Relaxed structures from a DFT study of these cases:
- W in place of one Ta atom 0.8 Å below the Si-terminated TaSi2(10-12) surface
- W in place of one Ta atom 1.2 Å below the Si-terminated TaSi2(10-12) surface
- W in place of one Ta atom 3.3 Å below the Si-terminated TaSi2(10-12) surface
- W in place of one Ta atom 4.2 Å below the Si-terminated TaSi2(10-12) surface

They can include metastable forms, forms that only their symmetry keeps from distorting, and reference structures, such as a clean host or a free molecule. Many lattices were held, and may come from another functional. Learned potentials proposed many of the starting structures, and made any amorphous part.

A slab (52 Si, 23 Ta and 1 W atoms), relaxed in rev-vdW-DF2 with the first 24 atoms held:
76
Lattice="9.6002 0 0 0 10.607 0 0 0 23.9" pbc="T T F"
Si 1.147 6.573 5.538
Si 5.947 6.573 5.538
Si 3.547 10.157 5.5
Si 8.347 10.157 5.5
Si 2.4 2.47 5.988
Si 7.2 2.47 5.988
Si 3.654 5.536 6.361
Si 8.454 5.536 6.361
Ta 1.2 9.047 6.38
Ta 6 9.047 6.38
Ta 0 1.433 6.81
Ta 4.8 1.433 6.81
Ta 1.2 4.425 7.24
Ta 6 4.425 7.24
Si 3.654 7.937 7.259
Si 8.454 7.937 7.259
Si 2.4 0.395 7.632
Si 7.2 0.395 7.632
Si 3.547 3.315 8.12
Si 8.347 3.315 8.12
Si 1.147 6.899 8.082
Si 5.947 6.899 8.082
Si 0 9.819 8.569
Si 4.8 9.819 8.569
Si 1.252 2.263 8.933
Si 6.05 2.263 8.934
Ta 3.593 5.784 8.978
Ta 8.392 5.784 8.977
Ta 2.387 8.772 9.41
Ta 7.187 8.772 9.411
Ta 3.59 1.159 9.834
Ta 8.389 1.158 9.832
Si 1.249 4.667 9.823
Si 6.041 4.667 9.826
Si 4.786 7.755 10.214
Si 9.591 7.753 10.211
Si 1.131 0.054 10.725
Si 5.928 0.054 10.727
Si 3.549 3.647 10.699
Si 8.351 3.645 10.694
Si 2.378 6.57 11.15
Si 7.172 6.568 11.141
Ta 1.2 2.538 11.559
Ta 6.007 2.54 11.564
Si 3.642 9.637 11.559
Si 8.442 9.637 11.553
Ta 0.001 5.568 11.948
Ta 4.796 5.565 11.965
Si 3.661 1.438 12.44
Si 8.46 1.429 12.435
Ta 1.166 8.512 12.414
Ta 5.971 8.515 12.408
Si 2.377 4.514 12.792
Si 7.176 4.527 12.77
Si 8.313 7.401 13.241
Si 3.517 7.411 13.281
Si 5.964 0.344 13.365
Si 1.161 0.354 13.356
Si 4.795 3.275 13.828
Si 9.58 3.271 13.814
Ta 3.565 9.87 14.139
Ta 8.366 9.853 14.135
Si 1.182 6.428 14.277
Si 5.988 6.431 14.279
Ta 2.376 2.312 14.496
Ta 7.193 2.303 14.493
W 8.409 5.268 14.806
Ta 3.604 5.261 14.93
Si 1.196 8.903 15.076
Si 6.008 8.897 15.06
Si 0.055 1.253 15.348
Si 4.854 1.26 15.356
Si 8.743 7.613 15.633
Si 1.137 4.391 15.675
Si 6.037 4.387 15.684
Si 3.907 7.689 15.687

A slab (52 Si, 23 Ta and 1 W atoms), relaxed in rev-vdW-DF2 with the first 24 atoms held:
76
Lattice="9.6002 0 0 0 10.607 0 0 0 23.9" pbc="T T F"
Si 1.147 6.573 5.538
Si 5.947 6.573 5.538
Si 3.547 10.157 5.5
Si 8.347 10.157 5.5
Si 2.4 2.47 5.988
Si 7.2 2.47 5.988
Si 3.654 5.536 6.361
Si 8.454 5.536 6.361
Ta 1.2 9.047 6.38
Ta 6 9.047 6.38
Ta 0 1.433 6.81
Ta 4.8 1.433 6.81
Ta 1.2 4.425 7.24
Ta 6 4.425 7.24
Si 3.654 7.937 7.259
Si 8.454 7.937 7.259
Si 2.4 0.395 7.632
Si 7.2 0.395 7.632
Si 3.547 3.315 8.12
Si 8.347 3.315 8.12
Si 1.147 6.899 8.082
Si 5.947 6.899 8.082
Si 0 9.819 8.569
Si 4.8 9.819 8.569
Si 1.252 2.264 8.933
Si 6.053 2.265 8.927
Ta 3.588 5.787 8.979
Ta 8.39 5.785 8.978
Ta 2.389 8.77 9.415
Ta 7.189 8.771 9.413
Ta 3.592 1.161 9.832
Ta 8.39 1.159 9.831
Si 1.244 4.67 9.829
Si 6.044 4.671 9.824
Si 4.788 7.752 10.216
Si 9.591 7.753 10.216
Si 1.133 0.055 10.731
Si 5.931 0.054 10.721
Si 8.355 3.648 10.692
Si 3.545 3.651 10.697
Si 2.381 6.568 11.156
Si 7.182 6.572 11.151
Ta 6.002 2.54 11.544
Ta 1.205 2.542 11.56
Si 3.645 9.635 11.56
Si 8.447 9.633 11.558
Ta 0.002 5.562 11.974
Ta 4.807 5.563 11.972
Si 3.659 1.431 12.437
Si 8.482 1.426 12.43
Ta 1.174 8.52 12.412
Ta 5.975 8.514 12.407
Si 2.376 4.521 12.793
Si 7.185 4.505 12.786
Si 5.971 0.357 13.345
Si 3.522 7.415 13.281
Si 8.326 7.416 13.279
Si 1.157 0.352 13.387
Si 4.784 3.283 13.772
Si 9.576 3.284 13.795
Ta 3.583 9.879 14.139
Ta 8.363 9.878 14.139
Si 1.185 6.433 14.311
Si 5.987 6.438 14.316
W 7.166 2.319 14.376
Ta 2.382 2.307 14.5
Ta 3.607 5.244 14.918
Ta 8.4 5.255 14.923
Si 1.208 8.895 15.056
Si 5.999 8.909 15.053
Si 4.901 1.311 15.325
Si 9.568 1.309 15.343
Si 6.006 4.302 15.671
Si 1.169 4.352 15.714
Si 3.9 7.669 15.687
Si 8.689 7.689 15.681

A slab (52 Si, 23 Ta and 1 W atoms), relaxed in rev-vdW-DF2 with the first 24 atoms held:
76
Lattice="9.6002 0 0 0 10.607 0 0 0 23.9" pbc="T T F"
Si 1.147 6.573 5.538
Si 5.947 6.573 5.538
Si 3.547 10.157 5.5
Si 8.347 10.157 5.5
Si 2.4 2.47 5.988
Si 7.2 2.47 5.988
Si 3.654 5.536 6.361
Si 8.454 5.536 6.361
Ta 1.2 9.047 6.38
Ta 6 9.047 6.38
Ta 0 1.433 6.81
Ta 4.8 1.433 6.81
Ta 1.2 4.425 7.24
Ta 6 4.425 7.24
Si 3.654 7.937 7.259
Si 8.454 7.937 7.259
Si 2.4 0.395 7.632
Si 7.2 0.395 7.632
Si 3.547 3.315 8.12
Si 8.347 3.315 8.12
Si 1.147 6.899 8.082
Si 5.947 6.899 8.082
Si 0 9.819 8.569
Si 4.8 9.819 8.569
Si 1.25 2.261 8.931
Si 6.051 2.266 8.93
Ta 3.592 5.787 8.98
Ta 8.384 5.787 8.98
Ta 2.393 8.766 9.417
Ta 7.186 8.772 9.4
Ta 3.589 1.157 9.831
Ta 8.388 1.157 9.832
Si 1.242 4.668 9.829
Si 6.043 4.669 9.828
Si 4.796 7.763 10.215
Si 9.584 7.754 10.214
Si 5.937 0.045 10.724
Si 1.13 0.052 10.721
Si 3.547 3.646 10.694
Si 8.351 3.652 10.694
Si 2.382 6.568 11.155
Si 7.166 6.578 11.163
Ta 1.205 2.536 11.553
Ta 6.008 2.53 11.553
Si 3.648 9.63 11.554
Si 8.434 9.631 11.554
Ta 4.799 5.553 11.972
Ta 9.593 5.576 11.97
Si 3.67 1.429 12.43
Si 8.468 1.434 12.43
Ta 1.171 8.518 12.399
W 5.967 8.523 12.368
Si 2.377 4.51 12.787
Si 7.182 4.519 12.78
Si 5.97 0.33 13.339
Si 3.535 7.416 13.265
Si 8.301 7.424 13.266
Si 1.168 0.352 13.356
Si 4.797 3.27 13.799
Si 9.597 3.271 13.81
Ta 3.572 9.868 14.124
Ta 8.378 9.871 14.133
Si 1.181 6.44 14.306
Si 5.982 6.429 14.295
Ta 2.396 2.301 14.488
Ta 7.193 2.3 14.488
Ta 3.607 5.258 14.908
Ta 8.395 5.255 14.912
Si 1.19 8.897 15.041
Si 6 8.889 14.97
Si 0.057 1.262 15.346
Si 4.869 1.256 15.331
Si 5.978 4.344 15.7
Si 1.176 4.354 15.698
Si 3.882 7.683 15.672
Si 8.657 7.686 15.673

A slab (52 Si, 23 Ta and 1 W atoms), relaxed in rev-vdW-DF2 with the first 24 atoms held:
76
Lattice="9.6002 0 0 0 10.607 0 0 0 23.9" pbc="T T F"
Si 1.147 6.573 5.538
Si 5.947 6.573 5.538
Si 3.547 10.157 5.5
Si 8.347 10.157 5.5
Si 2.4 2.47 5.988
Si 7.2 2.47 5.988
Si 3.654 5.536 6.361
Si 8.454 5.536 6.361
Ta 1.2 9.047 6.38
Ta 6 9.047 6.38
Ta 0 1.433 6.81
Ta 4.8 1.433 6.81
Ta 1.2 4.425 7.24
Ta 6 4.425 7.24
Si 3.654 7.937 7.259
Si 8.454 7.937 7.259
Si 2.4 0.395 7.632
Si 7.2 0.395 7.632
Si 3.547 3.315 8.12
Si 8.347 3.315 8.12
Si 1.147 6.899 8.082
Si 5.947 6.899 8.082
Si 0 9.819 8.569
Si 4.8 9.819 8.569
Si 1.254 2.263 8.927
Si 6.063 2.269 8.94
Ta 3.591 5.783 8.979
Ta 8.387 5.785 8.979
Ta 2.389 8.774 9.408
Ta 7.185 8.776 9.41
Ta 3.59 1.161 9.824
Ta 8.398 1.166 9.82
Si 1.242 4.672 9.823
Si 6.039 4.672 9.83
Si 4.787 7.758 10.213
Si 9.587 7.754 10.209
Si 1.133 0.056 10.715
Si 5.929 0.082 10.734
Si 3.568 3.643 10.698
Si 8.346 3.639 10.691
Si 2.379 6.572 11.149
Si 7.178 6.57 11.15
Ta 1.205 2.542 11.543
W 6.001 2.547 11.54
Si 3.649 9.641 11.547
Si 8.445 9.64 11.543
Ta 4.801 5.573 11.965
Ta 9.594 5.556 11.964
Si 3.677 1.438 12.417
Si 8.457 1.438 12.422
Ta 1.169 8.52 12.398
Ta 5.974 8.528 12.398
Si 2.383 4.519 12.774
Si 7.169 4.503 12.765
Si 1.167 0.358 13.348
Si 5.967 0.361 13.345
Si 3.516 7.416 13.274
Si 8.316 7.413 13.268
Si 4.807 3.273 13.769
Si 9.598 3.277 13.793
Ta 3.574 9.877 14.119
Ta 8.371 9.876 14.115
Si 1.182 6.434 14.297
Si 5.984 6.44 14.303
Ta 2.403 2.312 14.471
Ta 7.2 2.303 14.487
Ta 3.604 5.251 14.902
Ta 8.397 5.252 14.901
Si 1.199 8.915 15.041
Si 6.002 8.916 15.049
Si 0.059 1.279 15.339
Si 4.859 1.283 15.326
Si 5.971 4.339 15.677
Si 1.177 4.356 15.692
Si 3.902 7.677 15.671
Si 8.684 7.681 15.665
